Relaxed point defects in CsAg2AuTe2 (C2/m)

Each is one defect in a periodic cell, named by the atoms that it adds and removes. Nearby atoms may have rearranged, and its site needn't be the most stable one. Unless it was free, the lattice is the bulk crystal's, which may come from another functional.

Pt in place of one Au atom (Ag16Au7Cs8PtTe16, charge +1), loosely relaxed in r2SCAN+rVV10:
48
Lattice="3.5678 4.6731 -8.8498 8.6352 -7.0097 -0.0569 -5.0674 -7.0097 -8.793" pbc="T T T"
Te 6.705 -6.988 -15.563
Te 2.686 -4.63 -15.148
Ag 4.187 -6.899 -14.252
Ag 6.463 -9.388 -14.087
Au 0.332 -0.766 -14.089
Ag 6.521 -4.676 -14.02
Au 0.325 -3.954 -14.041
Ag 3.961 -9.248 -12.5
Ag 3.635 -4.637 -12.537
Ag 3.525 0.028 -12.519
Ag 6.693 -7.092 -12.415
Pt 1.904 -2.314 -12.444
Au 1.92 -7.101 -12.324
Ag -1.967 -4.712 -12.322
Ag 6.53 -2.384 -12.304
Te -0.594 -7.06 -11.58
Te 8.009 -4.709 -11.563
Te -0.497 -2.369 -11.513
Te 4.204 -11.642 -11.002
Te 4.291 -6.911 -11.002
Te 4.075 -2.312 -10.97
Cs 1.461 -9.298 -9.283
Cs 1.425 -4.758 -9.333
Cs 10.115 -2.366 -9.305
Cs 1.397 0.02 -9.249
Cs -2.878 -7.028 -8.541
Cs 5.738 -9.317 -8.409
Cs 5.733 -4.623 -8.398
Cs 5.7 -0.029 -8.354
Te 3.031 -6.981 -6.718
Te 3.005 -2.417 -6.722
Te 3.127 2.256 -6.697
Te -0.893 -4.663 -6.296
Te 7.721 -6.935 -6.204
Te 7.783 -2.29 -6.224
Ag 0.539 -6.971 -5.415
Ag 9.27 -4.602 -5.405
Ag 0.545 -2.306 -5.356
Au 5.29 -7.435 -5.255
Au 5.326 -2.634 -5.26
Ag 2.908 -0.101 -5.181
Ag 3.328 -4.737 -5.123
Au 6.883 -9.005 -3.613
Au 6.918 -4.25 -3.565
Ag 0.316 0.04 -3.628
Ag 3.071 -2.42 -3.421
Te 4.492 -4.753 -2.586
Te 0.561 -2.383 -2.161

Pt in place of one Au atom (Ag16Au7Cs8PtTe16, charge -1), loosely relaxed in r2SCAN+rVV10:
48
Lattice="3.5678 4.6731 -8.8498 8.6352 -7.0097 -0.0569 -5.0674 -7.0097 -8.793" pbc="T T T"
Te 6.633 -7.1 -15.555
Te 2.734 -4.597 -15.216
Ag 4.139 -6.842 -14.204
Ag 7.141 -4.86 -14.058
Ag 6.965 -9.497 -14.039
Au 0.374 -4.774 -14.014
Au 0.376 -0.48 -13.979
Ag 3.81 -9.209 -12.53
Ag 3.493 -4.514 -12.518
Au 1.75 -6.805 -12.445
Ag 6.562 -2.492 -12.42
Ag 6.621 -7.17 -12.34
Ag -1.956 -4.814 -12.3
Pt 1.787 -2.149 -12.322
Te -0.62 -7.153 -11.354
Te 7.988 -4.768 -11.419
Te -0.576 -2.458 -11.394
Te 4.182 -11.602 -11.017
Te 4.127 -6.893 -11.041
Te 4.128 -2.247 -11.022
Cs 1.517 -9.415 -9.305
Cs 1.472 -4.7 -9.288
Cs 10.111 -2.365 -9.326
Cs 1.46 -0.064 -9.323
Cs 5.705 -9.259 -8.484
Cs 5.702 0.043 -8.451
Cs -2.946 -6.969 -8.36
Cs 5.655 -4.629 -8.441
Te 2.957 -7.114 -6.677
Te 3.007 -2.392 -6.685
Te 3.059 2.224 -6.722
Te -0.885 -4.507 -6.361
Te 7.801 -6.88 -6.332
Te 7.803 -2.22 -6.322
Au 5.369 -7.278 -5.368
Ag 0.394 -6.847 -5.362
Ag 9.235 -4.537 -5.412
Au 5.395 -2.607 -5.3
Ag 0.513 -2.229 -5.333
Ag 3.421 -4.798 -5.225
Ag 3.641 -0.105 -5.219
Ag 8.753 -6.879 -3.718
Ag -0.072 -4.55 -3.671
Au 6.808 -9.05 -3.644
Au 6.878 -4.349 -3.625
Ag 3.04 -2.467 -3.528
Te 4.459 -4.795 -2.634
Te 0.561 -2.264 -2.185

Pt in place of one Au atom (Ag16Au7Cs8PtTe16, atomic moments summing to 0.8 μB), loosely relaxed in r2SCAN+rVV10:
48
Lattice="3.5678 4.6731 -8.8498 8.6352 -7.0097 -0.0569 -5.0674 -7.0097 -8.793" pbc="T T T"
Te 6.704 -7.015 -15.584
Te 2.724 -4.64 -15.154
Ag 4.206 -6.896 -14.212
Ag 6.502 -9.398 -14.074
Au 0.356 -3.95 -14.059
Au 0.358 -0.76 -14.127
Ag 6.433 -4.69 -14.038
Ag 3.988 -9.248 -12.478
Ag 3.678 -4.585 -12.542
Ag 3.542 0.039 -12.53
Ag 6.706 -7.104 -12.427
Pt 1.872 -2.297 -12.425
Au 1.931 -7.04 -12.276
Ag -2.002 -4.731 -12.324
Ag 6.497 -2.393 -12.309
Te -0.597 -7.065 -11.603
Te 7.983 -4.708 -11.58
Te -0.534 -2.4 -11.481
Te 4.172 -11.636 -10.971
Te 4.3 -6.896 -10.982
Te 4.054 -2.288 -10.941
Cs 1.439 -9.3 -9.274
Cs 1.423 -4.756 -9.342
Cs 10.089 -2.359 -9.312
Cs 1.386 0.027 -9.264
Cs -2.848 -7.025 -8.534
Cs 5.736 -9.335 -8.393
Cs 5.751 -4.622 -8.396
Cs 5.702 -0.027 -8.319
Te 3.025 -2.412 -6.752
Te 3.073 -6.996 -6.734
Te 3.141 2.262 -6.725
Te -0.855 -4.641 -6.318
Te 7.744 -6.936 -6.204
Te 7.801 -2.285 -6.209
Ag 0.551 -6.953 -5.421
Ag 9.277 -4.603 -5.405
Ag 0.564 -2.297 -5.359
Au 5.34 -2.697 -5.298
Au 5.314 -7.472 -5.237
Ag 2.869 -0.083 -5.213
Ag 3.247 -4.742 -5.137
Au 6.889 -9.033 -3.565
Au 6.898 -4.275 -3.551
Ag 0.322 0.04 -3.619
Ag 3.046 -2.409 -3.466
Te 4.456 -4.749 -2.602
Te 0.57 -2.372 -2.131

Pt in place of one Au atom (Ag16Au7Cs8PtTe16, charge +3), loosely relaxed in r2SCAN+rVV10:
48
Lattice="3.5678 4.6731 -8.8498 8.6352 -7.0097 -0.0569 -5.0674 -7.0097 -8.793" pbc="T T T"
Te 6.736 -6.963 -15.531
Te 2.672 -4.644 -15.045
Ag 6.323 -9.36 -14.162
Ag 4.197 -6.928 -14.217
Ag 6.395 -4.625 -14.016
Au 0.314 -3.886 -13.967
Au 0.354 -0.734 -14.046
Ag 3.711 -4.619 -12.476
Ag 3.623 0.01 -12.508
Ag 3.958 -9.24 -12.436
Ag 6.702 -7.074 -12.444
Ag -2.075 -4.724 -12.361
Pt 1.961 -2.296 -12.436
Ag 6.572 -2.341 -12.272
Au 1.964 -7.052 -12.232
Te -0.566 -7.002 -11.591
Te 7.975 -4.678 -11.586
Te -0.49 -2.412 -11.649
Te 4.157 -11.633 -10.989
Te 4.345 -6.884 -10.974
Te 4.096 -2.29 -10.975
Cs 1.415 -4.735 -9.307
Cs 10.07 -2.346 -9.286
Cs 1.346 0.041 -9.264
Cs 1.431 -9.287 -9.221
Cs -2.858 -7.025 -8.533
Cs 5.764 -9.33 -8.41
Cs 5.789 -4.616 -8.343
Cs 5.725 -0.016 -8.323
Te 3.051 -6.95 -6.692
Te 2.983 -2.397 -6.722
Te 3.153 2.243 -6.647
Te 7.749 -6.979 -6.158
Te -0.873 -4.659 -6.244
Te 7.77 -2.278 -6.158
Ag 0.541 -6.997 -5.463
Ag 9.215 -4.61 -5.432
Au 5.287 -2.586 -5.266
Ag 0.552 -2.31 -5.328
Au 5.286 -7.421 -5.246
Ag 2.953 -0.122 -5.177
Ag 3.238 -4.674 -5.11
Au 6.884 -8.965 -3.591
Au 6.88 -4.187 -3.571
Ag 0.392 0.04 -3.6
Ag 3.101 -2.352 -3.351
Te 4.457 -4.701 -2.598
Te 0.564 -2.403 -2.166

Pt in place of one Au atom (Ag16Au7Cs8PtTe16, charge +2, atomic moments summing to 0.7 μB), loosely relaxed in r2SCAN+rVV10:
48
Lattice="3.5678 4.6731 -8.8498 8.6352 -7.0097 -0.0569 -5.0674 -7.0097 -8.793" pbc="T T T"
Te 6.733 -6.98 -15.552
Te 2.677 -4.648 -15.084
Ag 6.367 -9.376 -14.15
Ag 4.2 -6.926 -14.241
Au 0.345 -0.77 -14.055
Ag 6.411 -4.649 -14.029
Au 0.312 -3.93 -14.005
Ag 3.964 -9.251 -12.464
Ag 3.71 -4.633 -12.507
Ag 6.692 -7.083 -12.448
Ag -2.048 -4.729 -12.361
Pt 1.95 -2.316 -12.44
Au 1.958 -7.072 -12.27
Ag 6.546 -2.36 -12.3
Te -0.57 -7.027 -11.603
Te 7.987 -4.692 -11.591
Te -0.489 -2.406 -11.619
Te 4.161 -11.649 -11.006
Te 4.332 -6.907 -10.979
Te 4.088 -2.31 -10.97
Cs 1.421 -4.752 -9.327
Cs 10.08 -2.351 -9.309
Cs 1.359 0.029 -9.271
Cs 1.438 -9.298 -9.247
Cs -2.865 -7.038 -8.544
Cs 5.756 -9.346 -8.419
Cs 5.776 -4.631 -8.363
Cs 5.721 -0.022 -8.334
Te 2.989 -2.403 -6.754
Te 3.06 -6.959 -6.709
Te 3.141 2.246 -6.691
Te -0.89 -4.679 -6.275
Te 7.734 -6.978 -6.184
Te 7.769 -2.293 -6.184
Ag 0.552 -7.001 -5.457
Ag 9.237 -4.623 -5.433
Ag 0.552 -2.33 -5.362
Au 5.289 -2.624 -5.283
Au 5.286 -7.477 -5.24
Ag 2.967 -0.117 -5.206
Ag 3.215 -4.686 -5.122
Ag 0.046 -4.672 -3.683
Au 6.899 -8.996 -3.598
Au 6.883 -4.212 -3.588
Ag 0.405 0.012 -3.63
Ag 3.078 -2.371 -3.389
Te 4.461 -4.722 -2.61
Te 0.564 -2.415 -2.16

Sb in place of one Te atom (Ag16Au8Cs8SbTe15, charge -1), loosely relaxed in r2SCAN+rVV10:
48
Lattice="3.5678 4.6731 -8.8498 8.6352 -7.0097 -0.0569 -5.0674 -7.0097 -8.793" pbc="T T T"
Te 6.584 -7.103 -15.577
Te 2.727 -4.561 -15.093
Ag 4.127 -6.832 -14.17
Au 0.3 -4.966 -14.125
Ag 6.886 -4.79 -14.08
Ag -1.606 -2.471 -14.019
Au 0.333 -0.298 -14.022
Ag 3.791 -9.219 -12.529
Ag 6.579 -7.134 -12.39
Au 1.797 -6.611 -12.396
Ag 3.769 -4.477 -12.424
Ag -2.044 -4.798 -12.323
Ag 6.493 -2.501 -12.349
Au 1.816 -2.06 -12.269
Te 8.009 -4.79 -11.505
Te -0.623 -7.124 -11.429
Te -0.684 -2.428 -11.399
Te 4.144 -11.597 -10.97
Te 4.135 -6.948 -10.987
Sb 4.136 -2.221 -10.926
Cs 10.084 -2.374 -9.359
Cs 1.432 -9.406 -9.294
Cs 1.448 -4.679 -9.29
Cs 1.452 -0.055 -9.307
Cs 5.681 -4.632 -8.484
Cs 5.705 0.044 -8.467
Cs 5.7 -9.333 -8.412
Cs -2.908 -6.939 -8.352
Te 2.993 -7.111 -6.792
Te 2.994 -2.419 -6.731
Te 2.994 2.261 -6.733
Te 7.754 -6.917 -6.289
Te -0.854 -4.544 -6.253
Te 7.773 -2.215 -6.304
Ag 9.159 -4.551 -5.419
Au 5.316 -7.346 -5.289
Au 5.35 -2.703 -5.333
Ag 0.538 -2.235 -5.319
Ag 0.588 -6.844 -5.231
Ag 3.338 -4.852 -5.242
Ag 3.403 -0.132 -5.221
Ag 0.175 0.14 -3.652
Au 6.869 -9.092 -3.624
Ag 0.189 -4.567 -3.558
Au 6.867 -4.333 -3.602
Ag 3.028 -2.496 -3.547
Te 4.438 -4.811 -2.67
Te 0.601 -2.202 -2.127

Sb in place of one Te atom (Ag16Au8Cs8SbTe15, charge +1), relaxed in r2SCAN+rVV10:
48
Lattice="3.5678 4.6731 -8.8498 8.6352 -7.0097 -0.0569 -5.0674 -7.0097 -8.793" pbc="T T T"
Te 6.624 -7.024 -15.587
Te 2.695 -4.641 -15.025
Ag 4.149 -6.922 -14.232
Au 0.227 -5.049 -14.143
Ag 6.583 -4.719 -14.052
Ag 6.601 -9.429 -14.046
Au 0.241 -0.595 -14.008
Ag 4.036 -9.265 -12.542
Ag 4.07 -4.54 -12.459
Au 1.869 -6.47 -12.43
Ag 6.562 -7.052 -12.34
Ag 6.502 -2.399 -12.338
Au 1.931 -2.013 -12.311
Ag -2.039 -4.726 -12.23
Te 8.045 -4.686 -11.596
Te -0.558 -7.022 -11.478
Te -0.586 -2.344 -11.537
Te 4.084 -11.69 -10.998
Te 4.124 -7.005 -10.97
Sb 4.158 -2.3 -10.886
Cs 1.412 -9.332 -9.281
Cs 1.418 -4.653 -9.257
Cs 10.038 -2.301 -9.343
Cs 1.387 0.034 -9.3
Cs 5.714 -9.386 -8.444
Cs -2.909 -7.03 -8.382
Cs 5.748 -4.716 -8.436
Cs 5.756 0.001 -8.413
Te 2.992 -2.308 -6.761
Te 3.011 2.32 -6.775
Te 3.047 -6.986 -6.744
Te 7.736 -7.005 -6.206
Te -0.945 -4.663 -6.198
Te 7.718 -2.323 -6.205
Ag 9.22 -4.629 -5.429
Au 5.241 -2.8 -5.352
Ag 0.548 -2.369 -5.389
Au 5.283 -7.521 -5.28
Ag 0.598 -6.929 -5.307
Ag 2.968 -4.678 -5.161
Ag 3.156 -0.036 -5.173
Ag 0.53 0.011 -3.71
Au 6.958 -8.918 -3.604
Ag 0.371 -4.661 -3.596
Au 6.893 -4.169 -3.642
Ag 3.058 -2.363 -3.435
Te 4.455 -4.733 -2.727
Te 0.578 -2.324 -2.11

Sb in place of one Te atom (Ag16Au8Cs8SbTe15, atomic moments summing to 0.7 μB), relaxed in r2SCAN+rVV10:
48
Lattice="3.5678 4.6731 -8.8498 8.6352 -7.0097 -0.0569 -5.0674 -7.0097 -8.793" pbc="T T T"
Te 6.599 -7.069 -15.601
Te 2.711 -4.585 -15.033
Ag 4.13 -6.878 -14.222
Ag 6.732 -9.465 -14.063
Au 0.245 -4.994 -14.15
Ag 6.715 -4.763 -14.07
Au 0.26 -0.501 -14.061
Ag 3.942 -9.246 -12.542
Ag 6.562 -7.098 -12.364
Au 1.834 -6.5 -12.425
Ag 4.037 -4.529 -12.447
Ag -2.063 -4.774 -12.268
Ag 6.51 -2.478 -12.332
Au 1.881 -1.993 -12.276
Te 8.053 -4.744 -11.566
Te -0.586 -7.051 -11.469
Te -0.634 -2.393 -11.501
Te 4.098 -11.638 -10.979
Te 4.112 -6.978 -10.982
Sb 4.15 -2.257 -10.919
Cs 10.047 -2.34 -9.367
Cs 1.388 -9.368 -9.305
Cs 1.411 -4.673 -9.276
Cs 1.377 0.021 -9.28
Cs 5.736 -4.69 -8.458
Cs 5.703 -9.341 -8.442
Cs -2.895 -7 -8.377
Cs 5.746 0.031 -8.419
Te 3.015 -7.047 -6.777
Te 3.002 -2.364 -6.754
Te 3.011 2.286 -6.787
Te 7.746 -6.956 -6.24
Te -0.916 -4.614 -6.227
Te 7.741 -2.282 -6.249
Ag 9.206 -4.581 -5.448
Au 5.286 -2.806 -5.361
Ag 0.563 -2.3 -5.364
Au 5.291 -7.442 -5.331
Ag 0.6 -6.884 -5.274
Ag 3.029 -4.761 -5.183
Ag 3.235 -0.071 -5.204
Ag 0.44 0.091 -3.704
Au 6.926 -8.941 -3.623
Ag 0.279 -4.587 -3.604
Au 6.879 -4.273 -3.633
Ag 3.051 -2.411 -3.491
Te 4.432 -4.783 -2.726
Te 0.585 -2.252 -2.128

One Ag vacancy (Ag23Au12Cs12Te24), relaxed in r2SCAN+rVV10:
71
Lattice="5.0674 -7.0097 8.793 5.0674 7.0097 8.793 -12.203 21.0291 8.9067" pbc="T T T"
Te -0.756 2.295 1.969
Au 1.539 2.184 3.309
Ag -0.198 4.592 3.538
Au 2.343 -0.845 4.423
Ag -0.697 2.331 5.346
Ag -0.567 6.953 5.254
Te 0.841 4.609 6.142
Te -3.157 7.03 6.625
Cs 2.922 -2.344 8.05
Cs 2.844 6.997 8.13
Cs 2.877 2.192 8.187
Cs -5.854 14.01 8.252
Cs -1.481 4.613 9.143
Cs -1.48 9.447 9.103
Te 4.34 -0.103 10.808
Te 4.39 4.62 10.801
Te -4.351 11.687 10.899
Te -4.486 16.28 10.974
Te 0.582 7.08 11.317
Te 0.519 2.266 11.443
Te 0.574 11.727 11.489
Au -1.98 7.043 11.736
Te -8.065 18.852 11.846
Au 6.736 -0.025 11.98
Ag 1.892 4.692 11.99
Au -2.07 16.426 12.071
Au -2.044 11.708 12.22
Ag 4.736 2.3 12.257
Ag 4.621 6.943 12.3
Ag 1.986 9.346 12.323
Ag 2.032 0.024 12.387
Ag -3.743 9.383 12.415
Ag -3.86 18.658 12.386
Ag -3.865 13.996 12.501
Ag -6.828 16.379 12.75
Au -7.203 21.268 13.413
Au -0.371 3.913 13.658
Ag 1.958 6.915 13.836
Au -0.383 10.126 13.814
Au -0.356 13.274 13.846
Ag 2.202 2.408 13.909
Ag 4.181 4.602 13.989
Ag 2.437 11.659 14.026
Ag -4.134 20.99 14.069
Ag -6.37 14.007 14.181
Ag -6.196 18.726 14.241
Ag -4.15 16.364 14.276
Ag -4.219 11.747 14.435
Te 5.83 2.335 14.847
Te -2.63 18.673 14.914
Te 5.626 6.938 14.964
Te -2.69 9.381 15.005
Te -2.668 13.994 15.019
Te 1.719 4.681 15.45
Te 1.784 9.288 15.403
Te -6.589 16.339 15.691
Te -6.377 20.978 15.967
Cs -0.704 16.298 17.11
Cs -0.694 11.688 17.23
Cs 3.424 6.994 17.991
Cs -5.055 13.9 18.118
Cs -4.758 18.524 18.203
Cs -4.884 23.533 18.285
Te 0.542 14.033 19.872
Te -2.893 21.014 20.466
Te -2.948 16.241 20.608
Ag -1.52 18.637 21.387
Au -4.549 24.234 22.075
Au -4.061 17.979 22.534
Ag -0.713 16.369 23.305
Te -1.805 18.664 24.374

One interstitial H atom (Ag16Au8Cs8HTe16, charge +1), loosely relaxed in r2SCAN+rVV10:
49
Lattice="3.5678 4.6731 -8.8498 8.6352 -7.0097 -0.0569 -5.0674 -7.0097 -8.793" pbc="T T T"
Te 6.488 -7.002 -15.581
Te 2.572 -4.564 -14.715
Au 0.239 -0.061 -14.196
Ag 6.6 -9.318 -14.004
Ag 4.114 -6.939 -14.048
Au 0.115 -5.438 -13.747
Au 1.249 -2.799 -13.109
Ag 4.613 -4.612 -12.485
Ag 6.576 -2.36 -12.477
Ag 3.847 -9.328 -12.422
Au 1.753 -7.222 -12.285
Ag 6.578 -6.954 -12.322
Ag -2.208 -4.589 -12.194
H 2.525 -2.408 -11.775
Te -0.772 -7.038 -11.476
Te 7.968 -4.632 -11.465
Te -0.686 -2.271 -11.421
Te 4.018 -11.641 -10.851
Te 4.081 -6.943 -10.919
Te 4.109 -2.243 -10.936
Cs 1.378 -4.664 -9.372
Cs 1.471 0.063 -9.363
Cs 10.044 -2.358 -9.309
Cs 1.269 -9.323 -9.182
Cs 5.769 -9.373 -8.413
Cs 5.721 -4.62 -8.39
Cs -2.92 -6.971 -8.266
Cs 5.693 0.109 -8.323
Te 3 -7.008 -6.769
Te 3.046 -2.328 -6.733
Te 3.094 2.368 -6.678
Te 7.825 -6.872 -6.336
Te 7.799 -2.224 -6.239
Te -0.809 -4.558 -6.024
Au 5.383 -7.235 -5.429
Ag 9.211 -4.563 -5.422
Ag 3.483 -9.386 -5.274
Ag 0.58 -6.896 -5.347
Ag 3.441 -4.695 -5.253
Au 5.377 -2.535 -5.253
Ag 0.578 -2.153 -5.334
Ag 2.747 -0.015 -5.165
Au 6.794 -9.031 -3.709
Ag 8.755 -6.849 -3.685
Ag 0.889 -4.567 -3.671
Au 6.813 -4.341 -3.572
Ag 2.976 -2.414 -3.5
Te 4.376 -4.733 -2.602
Te 0.473 -2.244 -2.123

One interstitial H atom (Ag16Au8Cs8HTe16, charge -1), loosely relaxed in r2SCAN+rVV10:
49
Lattice="3.5678 4.6731 -8.8498 8.6352 -7.0097 -0.0569 -5.0674 -7.0097 -8.793" pbc="T T T"
Te 6.615 -7.065 -15.571
Te 2.752 -4.659 -15.043
Au 0.319 -0.403 -14.203
Ag 4.212 -6.911 -14.101
Au 0.318 -5.057 -14.081
Ag 6.813 -9.464 -14.038
Ag 6.446 -4.779 -13.908
Ag 3.748 -9.273 -12.484
Au 1.793 -6.72 -12.355
Ag 3.764 -4.621 -12.393
Au 1.83 -1.973 -12.431
Ag 6.605 -7.18 -12.293
Ag -2.072 -4.81 -12.288
Ag 6.662 -2.372 -12.331
Te -0.639 -7.118 -11.406
Te -0.595 -2.472 -11.439
Te 7.677 -4.763 -11.214
Te 4.115 -11.605 -10.946
Te 4.097 -7.034 -10.893
Te 4.125 -2.285 -10.948
Cs 10.092 -2.459 -9.485
Cs 1.481 0.061 -9.434
Cs 1.465 -9.384 -9.252
Cs 1.443 -4.716 -9.259
Cs 5.721 0.044 -8.512
Cs -2.945 -7.054 -8.412
Cs 5.6 -4.611 -8.33
Cs 5.856 -9.33 -8.245
Te 2.958 -2.359 -6.756
Te 3.137 2.278 -6.787
Te 3.158 -7.135 -6.69
Te 7.997 -6.714 -6.361
Te -0.704 -4.902 -6.256
Te 7.765 -2.163 -6.288
H 6.827 -9.267 -5.522
Ag 9.334 -4.398 -5.504
Au 5.52 -6.617 -5.379
Ag 0.737 -7.094 -5.278
Au 5.324 -2.631 -5.344
Ag 0.488 -2.247 -5.285
Ag 3.241 -4.725 -5.22
Ag 3.366 -0.115 -5.211
Au 5.824 -9.357 -4.308
Au 6.898 -4.512 -3.789
Ag 0.474 -4.623 -3.712
Ag 0.522 0.158 -3.74
Ag 3.029 -2.46 -3.464
Te 4.509 -4.733 -2.64
Te 0.516 -2.25 -2.257

One interstitial H atom (Ag16Au8Cs8HTe16, atomic moments summing to 0.7 μB), loosely relaxed in r2SCAN+rVV10:
49
Lattice="3.5678 4.6731 -8.8498 8.6352 -7.0097 -0.0569 -5.0674 -7.0097 -8.793" pbc="T T T"
Te 6.546 -7.164 -15.561
Te 2.737 -4.622 -15.113
Au 0.364 -0.131 -14.309
Ag 4.15 -6.903 -14.143
Au 0.306 -5.048 -14.118
Ag 6.981 -4.863 -14.086
Ag -1.512 -2.482 -13.942
H 0.79 -1.872 -13.875
Ag 3.699 -9.226 -12.457
Ag 3.807 -4.542 -12.535
Au 1.795 -2.196 -12.532
Au 1.801 -6.755 -12.402
Ag 6.496 -2.502 -12.42
Ag 6.674 -7.203 -12.33
Ag -2 -4.793 -12.268
Te 7.995 -4.782 -11.493
Te -0.626 -7.149 -11.434
Te -0.668 -2.486 -11.211
Te 4.149 -11.598 -10.969
Te 4.176 -6.915 -11.001
Te 4.036 -2.243 -10.981
Cs 1.437 -9.408 -9.29
Cs 1.495 -4.751 -9.311
Cs 10.089 -2.419 -9.335
Cs 1.435 -0.034 -9.266
Cs 5.636 -9.269 -8.422
Cs -2.876 -6.956 -8.368
Cs 5.714 -4.627 -8.439
Cs 5.683 0.034 -8.415
Te 2.973 -7.11 -6.701
Te 3.055 -2.432 -6.748
Te 3.007 2.274 -6.677
Te -0.683 -4.38 -6.355
Te 7.763 -6.872 -6.272
Te 7.808 -2.226 -6.29
Ag 0.484 -6.843 -5.443
Au 5.346 -7.336 -5.301
Ag 9.196 -4.536 -5.346
Au 5.391 -2.62 -5.298
Ag 0.655 -2.094 -5.318
Ag 3.453 -4.805 -5.223
Ag 3.301 -0.138 -5.2
Ag 8.768 -6.871 -3.66
Ag 0.2 -4.545 -3.699
Au 6.857 -9.106 -3.649
Au 6.835 -4.389 -3.575
Ag 3.049 -2.508 -3.494
Te 4.408 -4.839 -2.603
Te 0.583 -2.259 -2.134

One Te vacancy (Ag16Au8Cs8Te15), loosely relaxed in r2SCAN+rVV10:
47
Lattice="3.5678 4.6731 -8.8498 8.6352 -7.0097 -0.0569 -5.0674 -7.0097 -8.793" pbc="T T T"
Te 6.616 -7.143 -15.5
Te 2.702 -4.578 -15.108
Ag 4.086 -6.877 -14.294
Au 0.416 -4.894 -13.779
Au 0.363 -0.132 -13.786
Ag -1.05 -2.503 -13.548
Ag 3.814 -9.236 -12.536
Ag 6.532 -7.111 -12.515
Ag 3.702 -4.604 -12.504
Ag 3.526 0.075 -12.496
Ag -2.171 -4.901 -12.407
Ag 6.492 -2.448 -12.41
Au 1.868 -6.86 -12.293
Au 1.458 -2.256 -12.314
Te 7.94 -4.725 -11.49
Te -0.617 -7.087 -11.419
Te 4.166 -11.6 -10.968
Te 4.259 -6.981 -10.962
Te 3.979 -2.271 -11.034
Cs 1.335 -4.597 -9.364
Cs 10.094 -2.375 -9.319
Cs 1.416 0.022 -9.302
Cs 1.46 -9.404 -9.224
Cs 5.736 -9.326 -8.44
Cs 5.686 -4.606 -8.431
Cs 5.66 0.06 -8.429
Cs -2.969 -6.968 -8.297
Te 2.982 -7.037 -6.753
Te 2.993 -2.411 -6.742
Te 3.058 2.399 -6.52
Te 7.785 -6.926 -6.301
Te -0.886 -4.563 -6.299
Te 7.769 -2.226 -6.305
Ag 9.098 -4.567 -5.456
Au 5.35 -7.283 -5.36
Ag 0.501 -6.874 -5.362
Ag 3.448 -9.432 -5.313
Au 5.362 -2.616 -5.293
Ag 0.533 -2.263 -5.336
Ag 3.536 -0.147 -5.303
Ag 3.414 -4.786 -5.212
Au 6.799 -9.094 -3.647
Au 6.855 -4.344 -3.578
Ag 0.155 0.115 -3.642
Ag 3.02 -2.437 -3.543
Te 4.421 -4.766 -2.618
Te 0.555 -2.277 -2.17

One Te vacancy (Ag16Au8Cs8Te15), relaxed in HSE06:
47
Lattice="3.5678 4.6731 -8.8498 8.6352 -7.0097 -0.0569 -5.0674 -7.0097 -8.793" pbc="T T T"
Te 6.655 -7.173 -15.544
Te 2.584 -4.655 -14.912
Ag 4.127 -6.913 -14.379
Ag 6.689 -4.733 -14.225
Ag -1.019 -2.429 -13.858
Au 0.421 -0.002 -13.783
Au 0.464 -4.831 -13.258
Ag 4.059 -9.331 -12.558
Ag 6.619 -7.136 -12.496
Ag -2.3 -4.636 -12.521
Ag 3.976 -4.718 -12.418
Ag 6.423 -2.357 -12.358
Au 1.311 -2.221 -12.304
Au 2.008 -7.032 -12.073
Te 7.934 -4.68 -11.639
Te -0.575 -6.839 -11.518
Te 3.854 -2.308 -11.032
Te 4.147 -11.686 -10.946
Te 4.386 -7.085 -10.899
Cs 1.412 -4.603 -9.272
Cs 9.987 -2.334 -9.348
Cs 1.374 0.088 -9.3
Cs 1.34 -9.356 -9.128
Cs 5.749 -9.47 -8.422
Cs 5.74 -4.638 -8.391
Cs 5.705 0.019 -8.426
Cs -2.877 -7.058 -8.334
Te 3.103 -2.317 -6.785
Te 2.994 -6.969 -6.74
Te 3.062 2.439 -6.623
Te 7.775 -7.056 -6.284
Te -0.84 -4.642 -6.291
Te 7.717 -2.258 -6.193
Ag 9.067 -4.638 -5.705
Ag 0.625 -2.352 -5.482
Au 5.316 -7.458 -5.445
Ag 0.476 -7.003 -5.392
Ag 3.428 -0.021 -5.345
Ag 3.053 -4.652 -5.217
Au 5.318 -2.706 -5.167
Au 6.839 -9.182 -3.711
Ag 0.078 -4.629 -3.652
Ag 0.304 0.062 -3.687
Au 6.892 -4.295 -3.432
Ag 2.991 -2.226 -3.428
Te 4.365 -4.626 -2.721
Te 0.505 -2.304 -2.159
